Relaxed structures: P42/mnm TaO2(110) on I41/amd ZrSiO4(110)

4 cells of TaO2(110) on 3 of ZrSiO4(110), with [001] along [001]; the film is strained by +5.0% and +0.1% in the plane and −2.5% along its normal. The learned potential PET-MAD placed the film on the substrate, for up to three pairs of terminations. DFT then relaxed up to 6 Å on each side of the interface, with the rest of the substrate held and the rest of the film rigid, and the same atoms of each slab alone.

The interface (160 O, 24 Si, 32 Ta and 24 Zr atoms), relaxed in r2SCAN+rVV10:
240
Lattice="3.233 5.0422 0 -13.4123 5.0422 0 0 0 44.8" pbc="T T F"
O -1.353 1.093 6.522
O -6.497 3.938 6.508
O -0.949 3.938 6.508
O -9.217 6.136 6.522
O -3.668 6.136 6.522
O -8.813 8.98 6.508
Si -1.158 2.52 7.31
Si -9.021 7.562 7.31
Si -3.473 7.562 7.31
Zr -10.641 5.04 7.553
Zr -5.092 5.04 7.553
Zr 0.456 5.04 7.553
O -2.511 2.237 8.253
O -5.364 2.816 8.267
O 0.185 2.816 8.267
O -10.375 7.279 8.253
O -4.826 7.279 8.253
O -7.679 7.858 8.267
O -9.194 4.628 8.962
O -3.645 4.628 8.962
O 1.903 4.628 8.962
O -12.091 5.46 8.953
O -6.543 5.46 8.953
O -0.994 5.46 8.953
Si -0.001 0.001 9.81
Zr -3.932 2.522 9.782
Zr 1.616 2.522 9.782
Si -7.865 5.043 9.81
Si -2.317 5.043 9.81
Zr -6.248 7.564 9.782
O -0.136 1.362 10.67
O -7.724 3.679 10.665
O -2.176 3.679 10.665
O -8 6.404 10.67
O -2.451 6.404 10.67
O -10.04 8.722 10.665
O -2.912 1.364 11.262
O -4.95 3.677 11.264
O 0.598 3.677 11.264
O -10.776 6.407 11.262
O -5.228 6.407 11.262
O -7.266 8.719 11.264
Zr -6.706 2.521 12.13
Zr -1.158 2.521 12.13
Si -10.638 5.042 12.13
Si -5.09 5.042 12.13
Si 0.459 5.042 12.13
Zr -9.022 7.563 12.13
O -11.942 4.604 12.991
O -6.394 4.604 12.991
O -0.846 4.604 12.991
O -9.334 5.481 12.991
O -3.785 5.481 12.991
O 1.763 5.481 12.991
O -5.236 2.083 13.604
O 0.312 2.083 13.604
O -2.628 2.959 13.604
O -7.552 7.125 13.604
O -10.492 8.002 13.604
O -4.943 8.002 13.604
Zr 0 0 14.465
Si -3.932 2.521 14.465
Si 1.616 2.521 14.465
Zr -7.864 5.042 14.465
Zr -2.316 5.042 14.465
Si -6.247 7.563 14.465
O -9.626 3.889 15.327
O -4.078 3.889 15.327
O 1.471 3.889 15.327
O -11.65 6.195 15.327
O -6.102 6.195 15.327
O -0.553 6.195 15.327
O -1.012 1.153 15.939
O -6.852 3.889 15.939
O -1.304 3.889 15.939
O -8.876 6.195 15.939
O -3.327 6.195 15.939
O -9.168 8.932 15.939
Si -6.706 2.521 16.801
Si -1.158 2.521 16.801
Zr -10.638 5.042 16.801
Zr -5.09 5.042 16.801
Zr 0.459 5.042 16.801
Si -9.022 7.563 16.801
O -2.462 2.083 17.662
O -5.402 2.959 17.662
O 0.147 2.959 17.662
O -10.326 7.125 17.662
O -4.777 7.125 17.662
O -7.717 8.002 17.662
O -9.168 4.604 18.275
O -3.62 4.604 18.275
O 1.929 4.604 18.275
O -12.108 5.481 18.275
O -6.56 5.481 18.275
O -1.011 5.481 18.275
Si 0 0 19.136
Zr -3.932 2.521 19.136
Zr 1.616 2.521 19.136
Si -7.864 5.042 19.136
Si -2.316 5.042 19.136
Zr -6.247 7.563 19.136
O -0.178 1.386 19.948
O -8.008 6.441 19.924
O -7.728 3.689 20.022
O -2.182 3.678 20.007
O -2.488 6.42 20.027
O -10.03 8.747 20.046
O -7.273 8.716 20.507
O -2.938 1.343 20.628
O 0.594 3.657 20.61
O -10.833 6.374 20.581
O -4.974 3.729 20.671
O -5.306 6.455 20.702
Si -10.464 5.027 21.37
Zr -1.145 2.47 21.48
Zr -6.776 2.565 21.509
Si 0.488 5.013 21.49
Zr -8.964 7.514 21.458
Si -5.164 5.082 21.57
O -9.11 5.518 22.071
O 1.797 5.443 22.326
O -6.46 4.574 22.43
O -0.768 4.566 22.418
O -3.891 5.626 22.459
O -11.455 4.442 22.563
O 0.385 1.818 22.761
O -2.622 2.974 22.913
O -10.447 7.885 22.855
O -5.281 2.272 23.012
O -8.809 3.33 23.2
O -7.687 7.114 23.158
Si -11.782 7.365 23.657
Si -3.916 2.722 23.837
Zr -2.23 5.19 23.757
Si -7.211 8.606 23.783
Zr 3.164 4.936 23.965
Zr -7.888 5.146 23.956
O 1.372 3.736 24.359
O -9.788 4.872 24.661
O -11.788 6.131 24.691
O -3.726 4.066 24.766
O -0.768 6.471 24.813
O -8.696 8.599 24.799
O -6.109 6.103 25.391
O -7.414 3.781 25.478
O 1.975 5.38 25.624
O -0.269 2.585 25.707
Ta 0.976 3.802 26.431
Ta -5.177 7.427 26.441
Ta -10.592 5.531 26.522
O -8.455 6.131 26.593
O -3.487 6.426 26.561
O -10.784 7.682 26.59
Ta -2.923 4.395 26.718
Ta -1.444 6.593 26.764
Ta -8.784 8.287 26.842
O -6.768 8.533 26.769
O -5.083 3.824 26.948
O -0.777 4.719 26.882
O -2.605 2.328 26.984
O -12.591 5.232 27.017
Ta -6.674 4.908 27.104
Ta -0.825 1.461 27.242
O -7.7 3.526 28.048
O 0.4 2.691 28.122
O 1.552 4.893 28.079
O -5.762 6.395 28.057
O -10.366 5.707 28.483
O -4.593 1.836 28.736
O -2.978 4.436 28.732
O -8.836 8.138 28.761
Ta -0.029 2.389 30.037
Ta -7.464 3.892 30.004
Ta -11.076 4.434 30.04
Ta 1.766 5.174 30.02
Ta -6.008 6.104 30.022
Ta -3.737 3.143 30.116
O -0.438 4.53 30.135
O -12.855 5.375 30.136
Ta -2.142 5.655 30.138
O -3.855 6.73 30.142
Ta -9.824 6.863 30.072
O -6.3 8.249 30.11
O -2.153 2.054 30.213
O -5.441 4.081 30.201
O -8.034 5.922 30.158
O -11.362 8.079 30.175
O -4.559 1.859 31.514
O -2.942 4.38 31.514
O -10.457 5.641 31.514
O -8.84 8.162 31.514
O 0.009 2.488 32.119
O -7.505 3.749 32.119
O 1.626 5.009 32.119
O -5.889 6.27 32.119
Ta -0.804 1.229 33.473
Ta 0.812 3.75 33.473
Ta -6.702 5.011 33.473
Ta -5.086 7.532 33.473
Ta -4.56 1.862 33.559
O -2.512 2.326 33.563
O -4.994 3.921 33.572
Ta -2.944 4.383 33.559
O -0.895 4.847 33.563
O -12.508 5.181 33.572
Ta -10.458 5.644 33.559
O -8.41 6.107 33.563
O -3.377 6.442 33.572
O -10.891 7.702 33.572
Ta -8.842 8.165 33.559
O -6.793 8.629 33.563
O 0.001 2.495 34.917
O -7.514 3.755 34.917
O 1.617 5.016 34.917
O -5.897 6.276 34.917
O -4.55 1.856 35.627
O -2.934 4.377 35.627
O -10.448 5.638 35.627
O -8.831 8.159 35.627
Ta 0.01 2.488 36.778
Ta -7.505 3.749 36.778
Ta 1.626 5.01 36.778
Ta -5.888 6.27 36.778
Ta -3.741 3.118 37.086
Ta -11.256 4.379 37.086
Ta -2.125 5.639 37.086
Ta -9.639 6.9 37.086
O -1.967 1.979 37.185
O -5.523 4.257 37.175
O -0.35 4.5 37.185
O -13.038 5.518 37.175
O -7.865 5.76 37.185
O -3.907 6.778 37.175
O -11.421 8.039 37.175
O -6.248 8.282 37.185
O -4.556 1.861 38.267
O -2.94 4.382 38.267
O -10.454 5.643 38.267
O -8.838 8.164 38.267

The strained slab of P42/mnm TaO2(110) alone (64 O and 32 Ta atoms), relaxed in r2SCAN+rVV10:
96
Lattice="3.233 5.0422 0 -13.4123 5.0422 0 0 0 25.92" pbc="T T F"
O -0.077 2.476 6.611
O -7.453 3.921 6.556
O 1.649 5.17 6.611
O -5.976 6.223 6.556
Ta 0.985 3.696 7.537
Ta -5.11 7.601 7.459
O -6.823 8.695 7.468
O -3.402 6.508 7.553
O -10.747 7.662 7.65
O -0.889 4.896 7.659
O -2.632 2.457 7.875
O -4.965 3.951 7.918
O -12.574 5.27 7.855
O -8.47 6.197 7.925
Ta -0.986 1.401 8.07
Ta -2.86 4.623 8.134
Ta -6.713 5.071 8.053
Ta -10.561 5.526 8.132
Ta -1.463 6.801 8.135
Ta -8.737 8.371 8.133
O 0.137 2.708 9.134
O -7.69 3.649 9.101
O 1.525 4.88 9.135
O -5.828 6.552 9.101
O -4.432 2.116 9.968
O -3.075 4.236 9.967
O -10.422 5.968 9.964
O -9.052 8.077 9.97
Ta -11.183 4.396 10.975
Ta -2.188 5.731 10.973
Ta -0.147 2.418 11.105
Ta -7.473 4.013 11.077
O -0.503 4.646 11.143
Ta 1.675 5.259 11.105
O -12.88 5.463 11.147
Ta -6.067 6.205 11.078
O -3.849 6.793 11.144
O -6.344 8.39 11.195
O 1.924 3.095 11.315
O -5.447 4.26 11.315
O -8.112 5.968 11.302
O -2.163 2.157 11.377
Ta -3.805 3.21 11.503
Ta -9.869 7.1 11.494
O -4.595 1.938 12.608
O -2.979 4.459 12.608
O -10.493 5.72 12.608
O -8.877 8.241 12.608
O -0.027 2.567 13.214
O -7.542 3.828 13.214
O 1.589 5.088 13.214
O -5.925 6.349 13.214
Ta -0.841 1.308 14.567
Ta 0.776 3.829 14.567
Ta -6.739 5.09 14.567
Ta -5.122 7.611 14.567
Ta -4.597 1.941 14.654
O -2.548 2.405 14.657
O -5.03 4 14.667
Ta -2.98 4.462 14.654
O -0.932 4.926 14.657
O -12.544 5.26 14.667
Ta -10.495 5.723 14.654
O -8.446 6.186 14.657
O -3.414 6.521 14.667
O -10.928 7.782 14.667
Ta -8.878 8.244 14.654
O -6.83 8.707 14.657
O -0.036 2.574 16.012
O -7.55 3.834 16.012
O 1.58 5.095 16.012
O -5.934 6.355 16.012
O -4.587 1.935 16.721
O -2.97 4.456 16.721
O -10.485 5.717 16.721
O -8.868 8.238 16.721
Ta -0.027 2.567 17.873
Ta -7.541 3.828 17.873
Ta 1.59 5.088 17.873
Ta -5.925 6.349 17.873
Ta -3.778 3.197 18.181
Ta -11.292 4.458 18.181
Ta -2.162 5.718 18.181
Ta -9.676 6.979 18.181
O 0.338 0.554 18.27
O -2.003 2.058 18.28
O 1.954 3.075 18.27
O -5.56 4.336 18.27
O -0.387 4.579 18.28
O -7.901 5.839 18.28
O -3.943 6.857 18.27
O -6.285 8.361 18.28
O -4.593 1.94 19.362
O -2.976 4.461 19.362
O -10.491 5.722 19.362
O -8.874 8.243 19.362
